Relaxed point defects in CdZn3Sn4N8 (P-4)

Each is one defect in a periodic cell, named by the atoms that it adds and removes. Nearby atoms may have rearranged, and its site needn't be the most stable one. Unless it was free, the lattice is the bulk crystal's, which may come from another functional.

One Cd vacancy (Cd3N32Sn16Zn12, charge -1, atomic moments summing to 0.7 μB), loosely relaxed in r2SCAN+rVV10:
63
Lattice="9.61 0 0 0 9.61 0 0 0 9.6132" pbc="T T T"
Cd 4.812 9.604 0
N 1.23 1.311 1.343
N 6.076 1.284 1.303
N 3.517 3.497 1.281
N 8.346 3.534 1.296
N 1.257 6.087 1.302
N 6.085 6.119 1.284
N 3.528 8.334 1.3
N 8.381 8.32 1.332
Sn 7.244 0.009 2.432
Zn 4.794 2.388 2.443
Sn 2.398 4.806 2.439
Sn 7.207 4.812 2.44
Zn 0.006 7.22 2.449
Zn 4.806 7.224 2.443
Sn 2.362 9.6 2.433
Zn 9.595 2.402 2.455
N 3.593 1.2 3.617
N 8.408 1.221 3.646
N 1.194 3.606 3.628
N 5.991 3.6 3.612
N 3.612 6.013 3.62
N 8.411 6.012 3.629
N 1.196 8.394 3.644
N 6.009 8.413 3.612
Sn 4.805 0 4.795
Sn 9.609 0.002 4.81
Zn 2.405 2.406 4.798
Zn 7.205 2.414 4.81
Sn 4.806 4.806 4.804
Sn 9.609 4.811 4.821
Zn 2.404 7.205 4.816
Zn 7.204 7.212 4.799
N 1.217 1.202 5.964
N 6.01 1.197 5.973
N 3.597 3.618 5.987
N 8.413 3.601 5.988
N 1.197 6.016 5.989
N 6.014 5.996 5.983
N 3.606 8.416 5.979
N 8.393 8.412 5.966
Zn 7.237 0.005 7.163
Sn 9.592 2.341 7.185
Sn 4.815 2.406 7.164
Zn 2.392 4.822 7.16
Zn 7.221 4.795 7.159
Sn 4.798 7.201 7.166
Sn 0.019 7.271 7.191
Zn 2.374 9.595 7.167
N 8.342 1.204 8.307
N 3.531 1.254 8.297
N 1.275 3.527 8.287
N 6.101 3.532 8.327
N 3.512 6.078 8.333
N 8.338 6.078 8.292
N 6.088 8.349 8.296
N 1.255 8.413 8.32
Sn 2.349 2.346 9.583
Sn 7.271 2.344 9.595
Cd 0.007 4.803 9.589
Cd 4.807 4.802 9.609
Sn 2.336 7.269 9.593
Sn 7.268 7.262 9.59

One Sn vacancy (Cd4N32Sn15Zn12, charge -2, atomic moments summing to 1.5 μB), loosely relaxed in r2SCAN+rVV10:
63
Lattice="9.61 0 0 0 9.61 0 0 0 9.6132" pbc="T T T"
Cd 0.146 0.107 -0.001
Sn 2.411 7.21 0.007
N 6.073 1.269 1.301
N 8.333 3.53 1.298
N 1.273 6.067 1.306
N 6.027 6.069 1.267
N 8.389 8.343 1.264
N 3.538 8.353 1.304
N 1.168 1.298 1.472
N 3.635 3.511 1.465
Sn 7.196 4.818 2.427
Zn 0.021 7.204 2.439
Zn 4.784 7.208 2.44
Sn 7.214 9.592 2.425
Sn 2.407 0.047 2.454
Zn 4.827 2.372 2.5
Zn 9.583 2.427 2.504
Sn 2.403 4.756 2.457
N 8.372 1.189 3.647
N 6.047 3.605 3.647
N 3.608 6.018 3.628
N 8.408 6.024 3.614
N 1.207 8.381 3.627
N 6.005 8.387 3.611
N 3.638 1.184 3.672
N 1.173 3.611 3.669
Zn 2.412 2.399 4.803
Zn 7.209 2.395 4.832
Sn 4.827 4.822 4.79
Sn 9.59 4.818 4.815
Zn 2.411 7.199 4.781
Zn 7.205 7.207 4.803
Sn 4.832 9.591 4.831
Sn 9.592 9.579 4.781
N 1.194 1.16 5.923
N 3.621 3.633 5.937
N 6.026 1.206 5.979
N 8.405 3.598 5.987
N 1.196 6.028 5.966
N 6.031 6.004 5.995
N 3.612 8.365 5.957
N 8.387 8.407 5.997
Sn 0.05 2.368 7.144
Zn 2.446 4.828 7.1
Zn 2.408 9.603 7.118
Zn 7.197 0.019 7.168
Sn 4.725 2.367 7.177
Zn 7.209 4.778 7.167
Sn 4.824 7.22 7.179
Sn 9.596 7.198 7.178
N 1.281 3.646 8.125
N 3.432 1.244 8.189
N 8.353 1.26 8.309
N 6.069 3.522 8.29
N 8.347 6.029 8.34
N 3.538 6.077 8.31
N 1.28 8.327 8.301
N 6.07 8.38 8.349
Cd 4.658 0.154 9.575
Sn 7.201 2.396 9.597
Cd 0.107 4.686 9.611
Cd 4.689 4.674 9.604
Sn 7.207 7.206 9.609

One Sn vacancy (Cd4N32Sn15Zn12, charge -3, atomic moments summing to 0.7 μB), loosely relaxed in r2SCAN+rVV10:
63
Lattice="9.61 0 0 0 9.61 0 0 0 9.6132" pbc="T T T"
Sn 2.403 7.205 0.005
N 6.084 1.274 1.305
N 8.333 3.538 1.296
N 1.268 6.068 1.309
N 6.022 6.067 1.259
N 3.533 8.346 1.31
N 8.392 8.349 1.255
N 1.177 1.308 1.475
N 3.625 3.495 1.468
Sn 2.402 4.748 2.45
Sn 7.193 4.818 2.424
Zn 0.022 7.21 2.438
Zn 4.781 7.199 2.44
Sn 7.221 9.593 2.424
Sn 2.405 0.054 2.453
Zn 4.826 2.373 2.503
Zn 9.583 2.43 2.503
N 8.37 1.19 3.646
N 6.039 3.612 3.643
N 3.604 6.015 3.626
N 8.404 6.028 3.607
N 1.2 8.396 3.622
N 6.004 8.388 3.606
N 3.633 1.188 3.68
N 1.168 3.616 3.672
Zn 2.4 2.402 4.82
Zn 7.205 2.402 4.828
Sn 4.819 4.818 4.795
Sn 9.582 4.819 4.825
Zn 2.403 7.206 4.77
Zn 7.205 7.207 4.803
Sn 4.832 9.593 4.831
Sn 9.595 9.593 4.793
N 1.182 1.173 5.942
N 3.616 3.634 5.948
N 1.19 6.054 5.938
N 3.611 8.361 5.945
N 6.027 1.208 5.971
N 8.382 3.598 5.967
N 6.024 6.007 5.992
N 8.386 8.41 5.994
Zn 2.389 4.804 7.119
Zn 2.41 9.606 7.118
Zn 7.203 0.027 7.165
Sn 0.083 2.445 7.183
Sn 4.717 2.357 7.187
Zn 7.212 4.775 7.164
Sn 4.817 7.221 7.179
Sn 9.595 7.187 7.175
N 3.484 1.184 8.193
N 1.345 3.587 8.192
N 8.355 1.273 8.295
N 6.064 3.526 8.291
N 8.34 6.031 8.337
N 3.529 6.079 8.303
N 1.273 8.326 8.3
N 6.081 8.372 8.338
Cd 0.155 0.136 9.599
Cd 4.688 0.127 9.586
Sn 7.209 2.401 9.59
Cd 0.143 4.655 9.581
Cd 4.662 4.661 9.599
Sn 7.213 7.202 9.603

One Sn vacancy (Cd4N32Sn15Zn12, charge -1, atomic moments summing to 2.1 μB), loosely relaxed in r2SCAN+rVV10:
63
Lattice="9.61 0 0 0 9.61 0 0 0 9.6132" pbc="T T T"
Cd 4.74 0.078 0.025
Sn 7.21 2.401 0.002
Cd 0.089 4.701 0
Sn 2.402 7.205 0.008
Sn 7.206 7.205 0.003
N 6.078 1.278 1.316
N 8.333 3.537 1.307
N 1.265 6.07 1.307
N 6.024 6.074 1.274
N 3.525 8.348 1.31
N 8.383 8.343 1.269
N 3.636 3.51 1.447
N 1.166 1.293 1.45
Sn 7.191 4.821 2.435
Zn 0.017 7.207 2.443
Zn 4.778 7.204 2.444
Sn 7.22 9.592 2.436
Sn 2.404 0.05 2.458
Zn 4.817 2.37 2.503
Zn 9.587 2.43 2.499
Sn 2.395 4.759 2.45
N 8.379 1.195 3.649
N 6.028 3.604 3.645
N 3.592 6.02 3.627
N 8.406 6.026 3.616
N 1.203 8.393 3.628
N 6.003 8.386 3.611
N 3.628 1.192 3.679
N 1.173 3.611 3.667
Zn 2.397 2.402 4.806
Zn 7.213 2.401 4.819
Sn 4.818 4.832 4.782
Sn 9.588 4.819 4.813
Zn 2.397 7.203 4.784
Zn 7.207 7.207 4.8
Sn 4.826 9.586 4.816
Sn 9.594 9.587 4.789
N 1.189 1.175 5.946
N 3.613 3.634 5.945
N 6.025 1.192 5.979
N 8.391 3.606 5.983
N 1.196 6.026 5.968
N 6.024 6.005 5.99
N 3.608 8.385 5.973
N 8.387 8.409 5.993
Sn 4.807 2.434 7.124
Zn 2.436 4.831 7.113
Zn 2.354 9.571 7.093
Zn 7.212 0.01 7.167
Sn 0.022 2.386 7.152
Zn 7.214 4.795 7.164
Sn 4.822 7.213 7.176
Sn 9.589 7.195 7.174
N 3.598 1.099 8.098
N 1.268 3.649 8.14
N 8.339 1.265 8.312
N 6.079 3.538 8.309
N 8.338 6.037 8.339
N 3.533 6.079 8.308
N 1.271 8.328 8.304
N 6.075 8.375 8.338
Cd 0.115 0.093 9.611
Cd 4.697 4.704 9.611

One interstitial N atom (Cd4N33Sn16Zn12, charge +1, atomic moments summing to 1.5 μB), loosely relaxed in r2SCAN+rVV10:
65
Lattice="9.61 0 0 0 9.61 0 0 0 9.6132" pbc="T T T"
Cd 0.022 4.769 0.005
N 1.287 1.187 1.244
N 6.049 1.265 1.304
N 3.53 3.498 1.323
N 8.362 3.48 1.302
N 6.062 6.028 1.297
N 1.251 6.142 1.253
N 3.573 8.289 1.295
N 8.322 8.303 1.282
Zn 9.447 2.11 2.28
Sn 2.549 4.99 2.317
Zn 4.845 7.187 2.449
Zn 9.595 7.221 2.441
Sn 7.153 9.543 2.435
Sn 2.425 9.559 2.448
Zn 4.8 2.368 2.48
Sn 7.21 4.762 2.452
N 3.664 1.115 3.63
N 8.351 1.111 3.629
N 5.999 3.566 3.626
N 1.174 4.067 3.589
N 8.361 6.051 3.602
N 5.998 8.34 3.631
N 1.196 8.376 3.626
N 1.175 2.76 3.671
N 3.649 6.05 3.666
Zn 7.204 2.364 4.78
Sn 4.803 4.762 4.804
Zn 2.405 7.218 4.83
Zn 7.171 7.193 4.825
Sn 4.847 9.541 4.825
Sn 9.595 9.564 4.805
Sn 9.464 4.979 4.929
Zn 2.567 2.117 4.993
N 1.188 1.09 6.045
N 6.029 1.167 5.977
N 3.586 3.56 5.975
N 8.404 3.573 5.962
N 6.015 5.944 5.983
N 1.207 6.033 6.025
N 3.614 8.387 6.004
N 8.386 8.378 5.987
Zn 2.39 4.771 7.14
Sn 0.003 2.371 7.153
Sn 4.829 2.37 7.157
Zn 7.206 4.77 7.164
Sn 4.815 7.155 7.155
Sn 9.599 7.228 7.204
Zn 2.435 9.57 7.176
Zn 7.203 9.579 7.152
N 3.543 1.248 8.309
N 8.314 1.247 8.294
N 1.284 3.51 8.299
N 6.094 3.517 8.301
N 3.518 6.026 8.296
N 8.34 6.026 8.312
N 6.092 8.3 8.3
N 1.291 8.356 8.303
Sn 2.405 2.376 9.605
Sn 7.195 2.372 9.606
Cd 4.81 4.76 9.583
Sn 2.426 7.228 9.565
Sn 7.199 7.154 9.607
Cd 4.822 9.578 9.592
Cd 9.572 9.564 9.575

One interstitial N atom (Cd4N33Sn16Zn12, charge +3), loosely relaxed in r2SCAN+rVV10:
65
Lattice="9.61 0 0 0 9.61 0 0 0 9.6132" pbc="T T T"
Sn 7.129 2.413 0.041
Cd 0.001 4.805 0.025
N 1.252 1.269 1.28
N 5.98 1.28 1.283
N 3.533 3.528 1.269
N 8.346 3.501 1.29
N 1.251 6.086 1.281
N 6.072 6.081 1.28
N 3.545 8.312 1.28
N 8.348 8.335 1.266
Zn 0.001 2.374 2.428
Zn 4.802 2.433 2.422
Sn 2.411 4.831 2.404
Sn 7.216 4.805 2.425
Zn 4.814 7.188 2.428
Zn 9.587 7.17 2.376
Sn 2.404 9.598 2.404
Sn 7.128 9.588 2.352
N 3.63 1.172 3.585
N 8.363 1.185 3.562
N 1.211 3.585 3.582
N 6.004 3.591 3.588
N 3.616 6.016 3.598
N 8.424 6.017 3.602
N 1.229 8.36 3.592
N 6.01 8.383 3.601
Zn 2.711 2.668 4.486
Sn 9.34 9.316 4.533
Zn 7.17 2.372 4.743
Sn 0.027 4.813 4.752
Sn 4.849 4.835 4.753
Zn 2.429 7.171 4.786
Zn 7.178 7.161 4.754
Sn 4.826 9.582 4.779
N 6.013 1.185 5.946
N 3.642 3.645 5.946
N 8.354 3.631 5.884
N 1.219 5.988 5.944
N 6.044 5.997 5.939
N 0.889 1.181 5.958
N 2.04 1.205 5.965
N 3.64 8.361 5.955
N 8.368 8.382 6.017
Sn 4.83 2.41 7.117
Zn 2.424 4.812 7.097
Zn 7.172 4.844 7.127
Sn 4.847 7.145 7.147
Sn 0.026 7.168 7.142
Zn 7.171 9.608 7.127
Sn 9.309 2.687 7.379
Zn 2.725 9.316 7.42
N 3.539 1.277 8.288
N 8.256 1.257 8.33
N 1.304 3.537 8.259
N 6.101 3.545 8.272
N 3.525 6.043 8.278
N 8.348 6.037 8.282
N 1.291 8.324 8.299
N 6.101 8.322 8.278
Sn 2.396 2.39 9.603
Cd 4.817 4.798 9.59
Sn 2.418 7.165 9.606
Sn 7.222 7.185 9.585
Cd 0.004 9.606 9.574
Cd 4.821 9.557 9.582

One interstitial N atom (Cd4N33Sn16Zn12, charge -3), relaxed in r2SCAN+rVV10:
65
Lattice="9.61 0 0 0 9.61 0 0 0 9.6132" pbc="T T T"
Sn 2.39 7.146 0.004
Sn 7.218 7.195 0.009
Sn 2.472 2.306 0.089
N 3.733 1.198 1.199
N 6.289 1.247 1.27
N 1.019 1.321 1.336
N 8.36 3.594 1.298
N 3.447 3.778 1.288
N 1.146 6.112 1.303
N 6.078 6.089 1.311
N 3.537 8.121 1.323
N 8.359 8.287 1.311
Sn 2.486 0.096 2.348
Zn 4.724 2.362 2.395
Zn 9.549 2.445 2.501
Sn 7.204 4.81 2.457
Sn 2.336 4.911 2.481
Zn 0.004 7.242 2.495
Zn 4.819 7.186 2.484
Sn 7.268 9.603 2.469
N 5.98 3.579 3.597
N 1.235 8.439 3.594
N 6.008 8.417 3.638
N 8.407 1.219 3.691
N 1.174 3.636 3.662
N 3.599 6.042 3.677
N 8.391 6.03 3.656
N 3.537 1.223 3.852
Sn 0.036 0.002 4.782
Sn 4.801 0.01 4.831
Zn 7.197 2.409 4.804
Sn 4.801 4.8 4.781
Sn 9.587 4.824 4.828
Zn 2.393 7.244 4.788
Zn 7.197 7.227 4.815
Zn 2.376 2.444 4.865
N 1.19 1.188 5.98
N 6.054 1.195 5.978
N 8.4 3.612 5.996
N 3.612 3.654 5.983
N 1.206 6.008 5.986
N 6.025 5.986 5.972
N 3.618 8.368 5.979
N 8.421 8.415 5.969
Zn 7.234 0.008 7.122
Sn 4.805 2.393 7.128
Zn 2.407 9.579 7.098
Sn 0.035 2.401 7.159
Zn 2.398 4.774 7.157
Zn 7.198 4.787 7.153
Sn 4.804 7.176 7.151
Sn 9.606 7.207 7.157
N 3.487 1.251 8.11
N 8.353 1.256 8.26
N 1.325 3.497 8.32
N 6.099 3.523 8.307
N 3.515 6.045 8.275
N 8.322 6.059 8.298
N 1.29 8.322 8.299
N 6.113 8.321 8.28
Sn 7.285 2.404 9.599
Cd 0.043 4.77 9.571
Cd 4.82 4.808 9.597
Cd 4.831 9.551 9.553
Cd 9.603 9.586 9.601

One interstitial N atom (Cd4N33Sn16Zn12, charge +2, atomic moments summing to 0.8 μB), loosely relaxed in r2SCAN+rVV10:
65
Lattice="9.61 0 0 0 9.61 0 0 0 9.6132" pbc="T T T"
N 1.277 1.217 1.271
N 6.045 1.26 1.311
N 3.543 3.489 1.325
N 8.354 3.486 1.296
N 6.047 6.039 1.296
N 1.248 6.131 1.268
N 3.56 8.302 1.303
N 8.33 8.299 1.281
Zn 9.386 2.074 2.212
Sn 2.608 5.016 2.28
Sn 7.192 4.766 2.44
Zn 4.842 7.196 2.448
Zn 9.6 7.229 2.439
Sn 7.158 9.539 2.43
Zn 4.817 2.366 2.492
Sn 2.418 9.565 2.466
N 3.655 1.134 3.646
N 8.362 1.132 3.62
N 1.188 2.782 3.648
N 6 3.57 3.63
N 1.184 3.975 3.614
N 8.366 6.041 3.586
N 5.999 8.344 3.631
N 1.193 8.375 3.628
N 3.641 6.044 3.685
Zn 7.189 2.361 4.773
Sn 4.815 4.767 4.816
Zn 2.393 7.225 4.832
Zn 7.171 7.202 4.827
Sn 4.847 9.535 4.833
Sn 9.6 9.57 4.794
Sn 9.4 5.002 4.973
Zn 2.629 2.097 5.052
N 1.193 1.128 6.014
N 6.033 1.161 5.975
N 3.596 3.563 5.987
N 8.384 3.56 5.969
N 1.208 6.014 6.012
N 6.022 5.955 5.984
N 3.602 8.384 6.001
N 8.395 8.388 5.978
Zn 2.392 4.769 7.147
Sn -0.001 2.375 7.162
Sn 4.838 2.358 7.165
Zn 7.188 4.773 7.176
Sn 4.813 7.162 7.153
Sn 9.599 7.226 7.194
Zn 2.433 9.571 7.171
Zn 7.207 9.575 7.154
N 3.536 1.24 8.31
N 8.323 1.236 8.298
N 1.283 3.514 8.3
N 6.1 3.509 8.301
N 3.516 6.028 8.296
N 8.34 6.028 8.306
N 6.094 8.304 8.296
N 1.294 8.356 8.294
Sn 2.408 2.38 9.599
Sn 7.191 2.358 9.602
Cd 0.02 4.772 9.608
Cd 4.824 4.759 9.561
Sn 2.426 7.226 9.568
Sn 7.196 7.156 9.604
Cd 4.827 9.571 9.587
Cd 9.587 9.555 9.574

One interstitial N atom (Cd4N33Sn16Zn12, charge -2, atomic moments summing to 0.8 μB), loosely relaxed in r2SCAN+rVV10:
65
Lattice="9.61 0 0 0 9.61 0 0 0 9.6132" pbc="T T T"
Sn 7.216 7.188 0.004
Sn 2.439 2.31 0.077
N 3.728 1.22 1.215
N 1.012 1.316 1.327
N 6.284 1.253 1.278
N 8.356 3.601 1.299
N 3.461 3.724 1.301
N 1.184 6.114 1.304
N 6.061 6.09 1.306
N 3.533 8.189 1.309
N 8.361 8.277 1.307
Sn 2.453 0.111 2.372
Zn 4.768 2.363 2.417
Zn 9.542 2.444 2.5
Sn 7.196 4.819 2.456
Sn 2.345 4.886 2.486
Zn 0.013 7.237 2.489
Zn 4.805 7.203 2.471
Sn 7.276 9.595 2.466
N 5.984 3.579 3.599
N 8.394 6.029 3.649
N 1.235 8.436 3.599
N 6.005 8.418 3.629
N 8.406 1.213 3.691
N 1.173 3.629 3.662
N 3.601 6.041 3.667
N 3.546 1.234 3.833
Sn 0.033 -0.001 4.788
Sn 4.802 0.008 4.823
Zn 7.197 2.403 4.811
Sn 4.801 4.8 4.782
Sn 9.586 4.822 4.825
Zn 2.397 7.241 4.79
Zn 7.194 7.225 4.808
Zn 2.377 2.441 4.867
N 1.191 1.187 5.983
N 6.044 1.191 5.981
N 8.399 3.61 5.992
N 3.616 3.651 5.993
N 1.209 6.004 5.982
N 6.022 5.985 5.968
N 3.618 8.373 5.977
N 8.418 8.411 5.966
Zn 7.232 0.004 7.121
Sn 4.805 2.389 7.138
Zn 2.404 9.579 7.098
Sn 0.029 2.401 7.155
Zn 2.402 4.782 7.16
Zn 7.196 4.785 7.15
Sn 4.805 7.178 7.151
Sn 9.605 7.202 7.152
N 3.488 1.24 8.139
N 8.35 1.257 8.259
N 1.323 3.502 8.313
N 6.1 3.519 8.309
N 3.521 6.046 8.289
N 8.326 6.053 8.297
N 1.284 8.323 8.294
N 6.115 8.319 8.281
Sn 7.291 2.405 9.6
Cd 0.047 4.779 9.576
Cd 4.817 4.788 9.599
Sn 2.394 7.168 9.611
Cd 4.849 9.571 9.553
Cd 9.592 9.579 9.593

One interstitial Sn atom (Cd4N32Sn17Zn12, charge +4), loosely relaxed in r2SCAN+rVV10:
65
Lattice="9.61 0 0 0 9.61 0 0 0 9.6132" pbc="T T T"
N 1.23 1.227 1.243
N 5.902 6.187 1.189
N 8.318 8.234 1.214
N 3.421 3.548 1.254
N 8.188 3.574 1.329
N 1.197 6.094 1.273
N 3.486 8.332 1.26
N 6.107 1.311 1.395
Zn 0.234 2.37 2.437
Sn 4.615 2.392 2.425
Sn 7.113 5.1 2.363
Zn 4.667 7.209 2.436
Zn 9.582 7.191 2.44
Sn 2.293 9.516 2.408
Sn 2.307 4.876 2.461
Sn 7.179 9.336 2.455
Zn 7.419 2.472 2.782
N 5.912 3.658 3.523
N 8.387 1.045 3.58
N 3.507 1.16 3.627
N 1.151 3.617 3.625
N 3.553 6.009 3.624
N 8.344 6.067 3.645
N 5.895 8.311 3.643
N 1.132 8.363 3.624
Zn 2.301 2.423 4.839
Sn 4.714 4.846 4.847
Sn 9.525 4.808 4.781
Zn 2.324 7.176 4.812
Sn 4.733 9.532 4.816
Sn 9.601 9.551 4.848
Zn 7.148 7.201 4.877
Zn 7.161 2.325 5.204
N 3.52 3.596 5.948
N 1.131 5.972 5.944
N 5.884 1.141 5.996
N 1.173 1.189 5.967
N 8.359 3.61 5.989
N 5.949 5.994 5.985
N 3.497 8.394 5.962
N 8.35 8.399 5.989
Sn 4.682 2.384 7.142
Sn 9.592 2.393 7.144
Zn 2.32 4.81 7.112
Zn 7.134 4.807 7.129
Sn 4.714 7.206 7.141
Sn 9.56 7.165 7.145
Zn 2.339 9.577 7.145
Zn 7.161 9.577 7.126
N 3.477 1.219 8.312
N 8.278 1.252 8.264
N 5.988 3.528 8.254
N 1.221 3.55 8.295
N 8.275 6.005 8.277
N 3.436 6.054 8.265
N 1.213 8.331 8.276
N 6.014 8.368 8.25
Sn 2.31 2.358 9.532
Sn 7.168 2.433 9.488
Cd 4.73 4.82 9.519
Sn 7.142 7.2 9.485
Cd 9.57 4.801 9.601
Sn 2.339 7.203 9.566
Cd 4.769 9.573 9.584
Cd 9.539 9.577 9.556

One interstitial Sn atom (Cd4N32Sn17Zn12, charge +2), loosely relaxed in r2SCAN+rVV10:
65
Lattice="9.61 0 0 0 9.61 0 0 0 9.6132" pbc="T T T"
Cd 0.025 0.02 0.037
Cd 4.79 4.772 0.051
N 1.148 6.277 1.133
N 3.634 8.144 1.14
N 6.112 1.23 1.221
N 8.312 3.573 1.22
N 6.08 6.069 1.275
N 8.339 8.351 1.264
N 1.425 1.314 1.509
N 3.368 3.535 1.478
Zn 5.101 2.35 2.423
Zn 9.347 2.42 2.386
Sn 7.234 4.837 2.435
Sn 2.33 5.213 2.355
Zn 4.902 7.189 2.443
Zn 9.506 7.225 2.443
Sn 2.459 9.223 2.359
Sn 7.188 9.568 2.435
Sn 2.436 2.432 3.14
N 3.831 0.872 3.319
N 0.962 3.917 3.294
N 8.394 1.192 3.605
N 6.027 3.609 3.609
N 8.378 6.05 3.63
N 1.178 8.305 3.648
N 6.04 8.358 3.63
N 3.619 6.108 3.653
Zn 7.213 2.394 4.782
Sn 4.802 4.809 4.753
Sn 9.554 4.863 4.817
Zn 7.208 7.196 4.811
Sn 4.866 9.534 4.825
Sn 9.606 9.591 4.754
Zn 2.403 7.208 4.901
Zn 2.4 2.405 5.687
N 8.37 3.611 5.949
N 6.008 5.975 5.932
N 8.396 8.43 5.936
N 6.044 1.186 5.954
N 1.191 5.997 6.001
N 3.614 8.411 6.01
N 1.095 1.127 6.076
N 3.713 3.672 6.09
Zn 7.197 4.835 7.122
Sn 4.838 7.155 7.138
Sn 9.577 7.246 7.133
Zn 7.22 9.572 7.13
Sn 4.937 2.399 7.19
Sn 9.478 2.397 7.183
Zn 2.376 4.842 7.165
Zn 2.436 9.575 7.161
N 8.304 1.211 8.34
N 3.547 1.29 8.27
N 1.264 3.5 8.252
N 6.112 3.592 8.336
N 3.558 5.994 8.279
N 8.323 6.077 8.265
N 6.095 8.325 8.267
N 1.248 8.421 8.262
Sn 2.398 7.208 9.419
Cd 9.608 4.81 9.544
Sn 2.403 2.403 9.556
Sn 7.21 2.404 9.584
Sn 7.212 7.202 9.58
Cd 4.821 9.586 9.557

One interstitial Sn atom (Cd4N32Sn17Zn12, charge +3, atomic moments summing to 0.7 μB), loosely relaxed in r2SCAN+rVV10:
65
Lattice="9.61 0 0 0 9.61 0 0 0 9.6132" pbc="T T T"
Cd 0.017 0.011 0.036
Cd 4.797 4.776 0.048
N 1.157 6.267 1.143
N 3.639 8.149 1.136
N 6.107 1.227 1.215
N 8.314 3.576 1.219
N 6.079 6.069 1.276
N 8.338 8.346 1.27
N 1.418 1.306 1.499
N 3.369 3.524 1.486
Zn 5.1 2.374 2.393
Zn 9.333 2.414 2.381
Sn 7.232 4.837 2.434
Sn 2.338 5.207 2.364
Zn 4.902 7.189 2.44
Zn 9.508 7.222 2.443
Sn 2.451 9.209 2.352
Sn 7.187 9.573 2.432
Sn 2.419 2.412 3.125
N 3.821 0.887 3.316
N 0.988 3.901 3.333
N 8.391 1.194 3.607
N 6.023 3.609 3.604
N 8.389 6.04 3.629
N 6.028 8.369 3.623
N 3.62 6.11 3.656
N 1.178 8.306 3.651
Zn 7.209 2.4 4.78
Sn 4.813 4.82 4.752
Sn 9.553 4.864 4.837
Zn 7.208 7.203 4.803
Sn 4.863 9.542 4.832
Sn 9.601 9.591 4.754
Zn 2.402 7.209 4.905
Zn 2.399 2.407 5.716
N 6.016 5.981 5.932
N 8.396 8.429 5.936
N 6.046 1.19 5.951
N 8.366 3.611 5.956
N 1.193 6 6.007
N 3.613 8.412 6.011
N 1.096 1.131 6.067
N 3.711 3.674 6.072
Zn 7.196 4.838 7.129
Sn 4.839 7.157 7.14
Sn 9.576 7.248 7.138
Zn 7.218 9.572 7.129
Sn 4.938 2.402 7.185
Sn 9.476 2.395 7.183
Zn 2.377 4.842 7.163
Zn 2.434 9.572 7.163
N 8.307 1.21 8.339
N 3.547 1.296 8.265
N 1.266 3.496 8.255
N 6.109 3.589 8.337
N 3.56 5.988 8.278
N 8.325 6.078 8.269
N 6.097 8.324 8.266
N 1.252 8.417 8.267
Sn 2.401 7.201 9.419
Cd -0.001 4.811 9.541
Cd 4.823 9.587 9.543
Sn 2.404 2.4 9.554
Sn 7.211 2.403 9.584
Sn 7.211 7.202 9.581

N in place of one Cd atom (Cd3N33Sn16Zn12, charge +1), loosely relaxed in r2SCAN+rVV10:
64
Lattice="9.61 0 0 0 9.61 0 0 0 9.6132" pbc="T T T"
Cd 4.835 0.022 0.003
Sn 7.283 2.34 0.009
Sn 2.359 2.365 0.003
Cd 0.017 4.785 0.002
Sn 7.217 7.249 0.028
Sn 2.533 7.114 0.203
N 1.23 1.275 1.303
N 6.085 1.285 1.317
N 3.536 3.514 1.277
N 8.354 3.534 1.31
N 6.043 6.091 1.293
N 8.395 8.311 1.298
N 1.249 6.059 1.357
N 3.58 8.384 1.358
Zn 4.818 2.398 2.444
Zn 9.592 2.371 2.436
Sn 7.196 4.806 2.444
Sn 7.268 9.602 2.41
Sn 2.359 0.042 2.46
Sn 2.42 4.752 2.486
Zn 4.84 7.194 2.504
Zn 9.594 7.231 2.471
N 3.604 1.222 3.637
N 8.404 1.218 3.64
N 1.195 3.572 3.647
N 5.992 3.602 3.627
N 3.601 6.01 3.643
N 8.403 6.01 3.637
N 1.195 8.405 3.641
N 6.023 8.413 3.614
Sn 4.833 0.015 4.769
Sn 9.599 0.008 4.79
Zn 2.424 2.424 4.805
Zn 7.203 2.412 4.791
Sn 4.808 4.802 4.813
Sn 9.595 4.782 4.786
Zn 2.398 7.223 4.781
Zn 7.168 7.188 4.764
N 1.182 1.207 5.969
N 6.007 1.205 5.974
N 3.599 3.625 6.012
N 8.402 3.613 5.992
N 1.198 6.022 5.993
N 6.003 6.003 6
N 3.59 8.432 5.975
N 8.351 8.445 5.956
Zn 2.578 0.229 6.927
Sn 9.414 7.103 7.029
Zn 7.183 0.024 7.171
Sn 4.835 2.418 7.168
Sn 9.584 2.382 7.184
Zn 2.376 4.787 7.161
Zn 7.184 4.768 7.154
Sn 4.803 7.23 7.155
N 8.329 1.212 8.277
N 3.53 1.26 8.307
N 1.279 3.531 8.3
N 6.117 3.52 8.34
N 8.306 6.048 8.341
N 3.451 6.133 8.301
N 6.08 8.342 8.31
N 0.93 8.526 8.653
N 0.296 9.269 9.298
Cd 4.816 4.78 9.594
